Relaxed structures from a DFT study of gaseous Co(allyl)(CO); name: (allyl)(carbonyl)cobalt

They can include metastable forms and fragments. An ion may have rearranged or come apart. Learned potentials proposed many of the starting structures.

The neutral form of Co(allyl)(CO) (4 C, 1 Co, 5 H and 1 O atoms, triplet), relaxed in ωB97X-D3(BJ):
11
pbc="F F F"
Co 0.72 0.335 0.7
C -1.116 0.284 -0.491
C -0.083 -0.502 -0.997
C 0.6 -1.5 -0.252
H -1.512 1.105 -1.074
H -1.766 -0.105 0.291
H 0.395 -0.156 -1.914
H 1.421 -2.028 -0.722
H 0.033 -2.087 0.472
C 0.694 1.843 1.696
O 0.615 2.811 2.289

The cation of Co(allyl)(CO) (4 C, 1 Co, 5 H and 1 O atoms, charge +1, doublet), relaxed in ωB97X-D3(BJ):
11
pbc="F F F"
Co 0.804 0.29 0.618
C -1.017 0.274 -0.309
C -0.099 -0.52 -1.037
C 0.563 -1.546 -0.376
H -1.405 1.19 -0.737
H -1.628 -0.185 0.468
H 0.279 -0.161 -1.991
H 1.403 -2.053 -0.836
H 0.088 -2.055 0.465
C 0.6 1.903 1.594
O 0.413 2.863 2.141

The anion of Co(allyl)(CO) (4 C, 1 Co, 5 H and 1 O atoms, charge -1, doublet), relaxed in ωB97X-D3(BJ):
11
pbc="F F F"
Co 0.513 0.393 0.728
C 0.57 -0.146 -1.367
C -0.255 -0.955 -0.555
C -1.368 -0.546 0.214
H 1.422 -0.596 -1.865
H 0.179 0.755 -1.834
H 0.131 -1.954 -0.334
H -1.88 -1.278 0.828
H -1.964 0.313 -0.086
C 1.115 1.597 1.772
O 1.537 2.418 2.498
